Relaxed structures: Fm-3m Pd(111) on P63mc CuI(0001)A

9 cells of Pd(111) on 4 of CuI(0001)A, with [1-10] along [11-20]; the film is strained by +2.0% and +2.0% in the plane and −1.7% along its normal. The learned potential PET-MAD placed the film on the substrate, for up to three pairs of terminations. DFT then relaxed up to 6 Å on each side of the interface, with the rest of the substrate held and the rest of the film rigid, and the same atoms of each slab alone.

The interface (Cu28I28Pd54), relaxed in r2SCAN+rVV10:
110
Lattice="8.4318 0 0 -4.2159 7.3022 0 0 0 48" pbc="T T F"
I 2.117 1.136 6.618
I -0.049 4.907 6.608
I 4.294 4.907 6.63
I 6.332 1.219 6.692
Cu 2.114 3.651 7.346
Cu -0.004 2.416 7.581
Cu 4.243 2.422 7.583
Cu 2.125 6.109 7.586
Cu -2.081 6.076 7.748
I 0 2.435 10.214
I 4.213 2.435 10.217
I 2.106 6.084 10.216
I -2.109 6.086 10.284
Cu 2.108 1.217 11.124
Cu 6.324 1.217 11.124
Cu 0 4.868 11.124
Cu 4.216 4.868 11.124
I 2.108 1.217 13.707
I 6.324 1.217 13.707
I 0 4.868 13.707
I 4.216 4.868 13.707
Cu 0 2.434 14.606
Cu 4.216 2.434 14.606
Cu -2.108 6.085 14.606
Cu 2.108 6.085 14.606
I 0 2.434 17.189
I 4.216 2.434 17.189
I -2.108 6.085 17.189
I 2.108 6.085 17.189
Cu 2.108 1.217 18.088
Cu 6.324 1.217 18.088
Cu 0 4.868 18.088
Cu 4.216 4.868 18.088
I 2.108 1.217 20.671
I 6.324 1.217 20.671
I 0 4.868 20.671
I 4.216 4.868 20.671
Cu 0 2.434 21.57
Cu 4.216 2.434 21.57
Cu -2.108 6.085 21.57
Cu 2.108 6.085 21.57
I 4.253 2.443 24.138
I 2.105 6.075 24.144
I 0.005 2.419 24.151
I -2.11 6.08 24.15
Cu 2.123 1.218 24.984
Cu 6.332 1.203 25.05
Cu -0.01 4.856 25.007
Cu 4.212 4.871 25.042
I 2.428 1.372 27.524
I 6.365 1.087 27.627
I 0.028 4.865 27.595
I 4.127 4.936 27.618
Cu 0.188 2.164 28.436
Cu -2.254 6.354 28.45
Cu 6.205 3.565 28.502
Pd 6.051 0.244 30.341
Pd 3.253 5.096 30.344
Pd 0.442 0.231 30.371
Pd 3.236 0.236 30.399
Pd 1.848 2.666 30.392
Pd 4.634 2.651 30.435
Pd 0.397 5.091 30.351
Pd -0.986 2.663 30.56
Pd -2.386 5.067 30.562
Pd 3.232 1.843 32.647
Pd 1.834 4.286 32.59
Pd 0.44 6.714 32.591
Pd 3.24 6.717 32.596
Pd 0.452 1.837 32.659
Pd 6.027 1.828 32.673
Pd -0.95 4.295 32.698
Pd 4.611 4.27 32.674
Pd -2.378 6.736 32.659
Pd 1.849 1.024 34.843
Pd 4.654 1.017 34.83
Pd 7.472 1.017 34.825
Pd 0.458 3.46 34.833
Pd 3.243 3.459 34.832
Pd 6.064 3.46 34.845
Pd -0.953 5.905 34.831
Pd 1.848 5.894 34.794
Pd 4.655 5.899 34.827
Pd 0.478 0.194 37.016
Pd 3.288 0.194 37.016
Pd 6.099 0.194 37.016
Pd -0.928 2.628 37.016
Pd 1.883 2.628 37.016
Pd 4.694 2.628 37.016
Pd -2.333 5.062 37.016
Pd 0.478 5.062 37.016
Pd 3.288 5.062 37.016
Pd 0.478 1.815 39.199
Pd 3.289 1.815 39.199
Pd 6.1 1.815 39.199
Pd -0.927 4.249 39.199
Pd 1.884 4.249 39.199
Pd 4.694 4.249 39.199
Pd -2.332 6.683 39.199
Pd 0.479 6.683 39.199
Pd 3.289 6.683 39.199
Pd 1.886 1.006 41.409
Pd 4.696 1.006 41.409
Pd 7.507 1.006 41.409
Pd 0.48 3.44 41.409
Pd 3.291 3.44 41.409
Pd 6.101 3.44 41.409
Pd -0.925 5.874 41.409
Pd 1.886 5.874 41.409
Pd 4.696 5.874 41.409

The strained slab of Fm-3m Pd(111) alone (Pd54), relaxed in r2SCAN+rVV10:
54
Lattice="8.4318 0 0 -4.2159 7.3022 0 0 0 24" pbc="T T F"
Pd 0.442 0.223 6.518
Pd 3.251 0.223 6.518
Pd 6.063 0.223 6.518
Pd -0.964 2.659 6.518
Pd 1.848 2.657 6.518
Pd 4.654 2.655 6.518
Pd -2.368 5.089 6.517
Pd 0.442 5.093 6.518
Pd 3.253 5.092 6.518
Pd 0.438 1.843 8.728
Pd 3.248 1.843 8.73
Pd 6.059 1.845 8.728
Pd -0.966 4.279 8.729
Pd 1.843 4.277 8.727
Pd 4.653 4.277 8.727
Pd -2.374 6.711 8.728
Pd 0.438 6.712 8.728
Pd 3.248 6.712 8.728
Pd 1.842 1.03 10.909
Pd 4.653 1.03 10.908
Pd 7.463 1.03 10.907
Pd 0.437 3.464 10.908
Pd 3.247 3.465 10.907
Pd 6.058 3.465 10.907
Pd -0.968 5.899 10.908
Pd 1.842 5.898 10.908
Pd 4.652 5.898 10.908
Pd 0.438 0.217 13.09
Pd 3.249 0.217 13.09
Pd 6.059 0.217 13.09
Pd -0.967 2.651 13.09
Pd 1.843 2.651 13.09
Pd 4.654 2.651 13.09
Pd -2.373 5.085 13.09
Pd 0.438 5.085 13.09
Pd 3.249 5.085 13.09
Pd 0.439 1.838 15.273
Pd 3.25 1.838 15.273
Pd 6.06 1.838 15.273
Pd -0.966 4.272 15.273
Pd 1.844 4.272 15.273
Pd 4.655 4.272 15.273
Pd -2.372 6.706 15.273
Pd 0.439 6.706 15.273
Pd 3.25 6.706 15.273
Pd 1.846 1.029 17.483
Pd 4.657 1.029 17.483
Pd 7.467 1.029 17.483
Pd 0.441 3.463 17.483
Pd 3.251 3.463 17.483
Pd 6.062 3.463 17.483
Pd -0.965 5.897 17.483
Pd 1.846 5.897 17.483
Pd 4.657 5.897 17.483

The interface (Cu28I28Pd54), relaxed in r2SCAN+rVV10:
110
Lattice="8.4318 0 0 -4.2159 7.3022 0 0 0 50.4" pbc="T T F"
I 2.118 1.129 7.328
I -0.067 4.915 7.329
I 4.31 4.908 7.33
Cu -2.094 6.086 8.438
Cu 0.807 2.893 8.571
Cu 3.43 2.89 8.576
Cu 2.121 5.162 8.572
I 0.019 2.446 10.983
I 4.207 2.445 10.985
I -2.103 6.089 11
I 2.113 6.071 10.983
Cu 2.115 1.213 11.89
Cu 6.332 1.219 11.855
Cu 0.001 4.875 11.89
Cu 4.229 4.874 11.89
I 2.108 1.217 14.467
I 6.324 1.217 14.467
I 0 4.868 14.467
I 4.216 4.868 14.467
Cu 0 2.434 15.366
Cu 4.216 2.434 15.366
Cu -2.108 6.085 15.366
Cu 2.108 6.085 15.366
I 0 2.434 17.949
I 4.216 2.434 17.949
I -2.108 6.085 17.949
I 2.108 6.085 17.949
Cu 2.108 1.217 18.848
Cu 6.324 1.217 18.848
Cu 0 4.868 18.848
Cu 4.216 4.868 18.848
I 2.108 1.217 21.431
I 6.324 1.217 21.431
I 0 4.868 21.431
I 4.216 4.868 21.431
Cu 0 2.434 22.33
Cu 4.216 2.434 22.33
Cu -2.108 6.085 22.33
Cu 2.108 6.085 22.33
I 0 2.434 24.913
I 4.216 2.434 24.913
I -2.108 6.085 24.913
I 2.108 6.085 24.913
Cu 4.207 4.872 25.746
Cu 6.321 1.201 25.75
Cu 0.012 4.877 25.752
Cu 2.078 1.234 25.997
I 6.314 1.181 28.289
I 0.061 4.902 28.292
I 3.98 5.036 28.277
I 2.299 1.113 28.545
Cu 0.58 2.163 30.035
Cu 2.011 4.59 30.021
Cu 0.753 6.892 29.976
Cu 3.379 6.977 30.015
I 6.135 3.79 30.406
Pd 0.601 0.507 32.03
Pd 3.406 0.503 31.967
Pd 2.005 2.936 32.043
Pd 6.21 0.501 32.051
Pd -0.711 2.88 32.14
Pd 0.595 5.377 32.054
Pd 3.403 5.378 32.051
Pd 4.662 2.858 32.199
Pd -2.221 5.54 32.194
Pd 0.584 2.134 34.318
Pd 3.364 2.118 34.329
Pd 6.198 2.137 34.338
Pd -0.827 4.573 34.338
Pd 1.984 4.567 34.295
Pd 4.782 4.578 34.348
Pd -2.23 7.036 34.324
Pd 0.559 7.017 34.274
Pd 3.395 7.011 34.292
Pd 1.981 1.327 36.536
Pd 4.791 1.315 36.517
Pd 7.605 1.323 36.512
Pd 0.581 3.762 36.512
Pd 3.384 3.758 36.517
Pd 6.2 3.76 36.533
Pd -0.82 6.202 36.516
Pd 1.982 6.196 36.49
Pd 4.793 6.2 36.515
Pd 0.603 0.5 38.704
Pd 3.413 0.5 38.704
Pd 6.224 0.5 38.704
Pd -0.803 2.934 38.704
Pd 2.008 2.934 38.704
Pd 4.818 2.934 38.704
Pd -2.208 5.368 38.704
Pd 0.603 5.368 38.704
Pd 3.413 5.368 38.704
Pd 0.603 2.121 40.887
Pd 3.414 2.121 40.887
Pd 6.225 2.121 40.887
Pd -0.802 4.555 40.887
Pd 2.009 4.555 40.887
Pd 4.819 4.555 40.887
Pd -2.207 6.989 40.887
Pd 0.603 6.989 40.887
Pd 3.414 6.989 40.887
Pd 2.01 1.312 43.097
Pd 4.821 1.312 43.097
Pd 7.632 1.312 43.097
Pd 0.605 3.746 43.097
Pd 3.416 3.746 43.097
Pd 6.226 3.746 43.097
Pd -0.8 6.18 43.097
Pd 2.01 6.18 43.097
Pd 4.821 6.18 43.097
